Relaxed surfaces of BaCaO2 (Pnma)

Miller indices refer to the conventional cell with roughly a = 6.3 Å, b = 3.8 Å, c = 12.3 Å. A slab's termination, or an adsorbate's site, needn't be the most stable one. Unless it was free, the lattice is the bulk crystal's, which may come from another functional.

A (122) slab (28 Ba, 28 Ca and 56 O atoms), relaxed in r2SCAN+rVV10:
112
Lattice="12.6322 0 0 -1.0805 12.9548 0 0 0 28.9682" pbc="T T F"
Ba 10.437 12.928 8.127
O 9.393 2.208 8.568
Ca 7.961 0.281 8.766
Ca 11.208 3.35 8.855
O 11.664 11.07 9.107
O 5.463 11.408 9.088
Ba 4.025 9.392 9.195
O 3.338 1.249 9.677
O 8.663 12.223 9.662
O 12.326 1.775 9.792
Ba 7.621 3.733 9.829
Ba 10.249 7.223 9.91
Ca 0.582 9.577 9.884
O 2.333 10.943 10.031
Ca 3.862 12.743 9.986
O 6.641 1.457 10.095
O 11.347 4.868 10.419
O 5.522 5.467 10.565
Ca 6.832 7.315 10.58
O 8.462 8.917 10.592
Ca 10.042 10.608 10.572
Ba 0.488 12.931 10.662
Ba 3.949 3.184 10.836
O 2.122 8.105 10.753
O 8.538 6.059 11.303
Ba 6.747 10.903 11.34
Ca 0.501 3.314 11.443
O 11.575 8.873 11.376
Ba 10.197 1.131 11.462
Ca 3.718 6.587 11.505
O 5.22 8.591 11.504
O 2.098 4.93 11.71
O 8.342 3.078 12.243
Ca 6.796 1.303 12.3
Ca 10.042 4.601 12.28
O 4.281 12.369 12.3
Ba 0.473 6.816 12.378
O 10.455 11.882 12.434
Ba 2.87 10.073 12.507
O 2.017 1.967 12.563
O 11.555 2.972 13.082
O 8.478 0.041 13.158
Ba 6.582 4.878 13.17
Ba 9.083 8.14 13.187
Ca -0.634 10.278 13.235
O 1.033 11.861 13.324
Ca 3.734 0.61 13.358
O 5.175 2.552 13.365
O 4.191 6.445 13.797
Ca 5.637 8.32 13.844
O 7.277 9.946 13.94
Ba 0.307 0.798 14.118
Ba 2.766 4.039 14.138
O 10.489 5.993 14.062
Ca 8.93 11.551 14.074
O 1.008 8.86 14.186
O 7.302 6.985 14.782
Ba 5.544 11.806 14.83
Ba 9.083 2.093 14.851
Ca 12.013 4.294 14.894
O 10.453 9.852 14.906
O 1.033 5.899 15.028
Ca 2.673 7.525 15.125
O 4.119 9.4 15.171
O 4.216 0.338 15.604
Ca 5.657 2.281 15.611
O 7.277 3.984 15.644
Ca 8.944 5.567 15.733
O 0.912 2.849 15.81
Ba 11.859 7.706 15.781
Ba 1.728 10.968 15.798
O 9.387 12.873 15.887
O 7.373 0.923 16.405
O 10.487 3.963 16.534
Ba 5.44 5.773 16.461
Ba 7.837 9.029 16.59
Ca 2.595 1.588 16.668
O 4.029 3.477 16.668
Ca 10.9 11.244 16.688
O -0.032 12.767 16.725
O 6.212 10.916 17.258
Ba 11.826 1.76 17.507
O 3.09 7.254 17.464
Ca 4.592 9.258 17.463
Ca 7.809 12.531 17.525
Ba 1.563 4.942 17.628
O 9.367 6.972 17.592
O -0.228 9.786 17.665
Ba 4.361 12.662 18.132
O 6.188 7.74 18.216
Ba 7.822 2.914 18.306
Ca 10.9 5.237 18.396
O -0.152 6.928 18.376
Ca 1.478 8.53 18.388
O 2.788 10.379 18.404
O 9.595 10.977 18.549
O 2.75 1.433 18.874
O 5.977 4.903 18.937
Ca 4.448 3.102 18.982
Ca 7.728 6.269 19.084
Ba 10.693 8.623 19.059
Ba 0.689 12.112 19.139
O 9.697 1.115 19.176
O 6.053 1.641 19.292
O 12.279 3.622 19.306
Ba 4.285 6.453 19.773
O 2.847 4.437 19.88
O 9.278 4.776 19.861
Ca 9.734 12.495 20.113
Ca 1.429 2.61 20.202
O -0.003 0.683 20.4
Ba 10.505 2.918 20.842
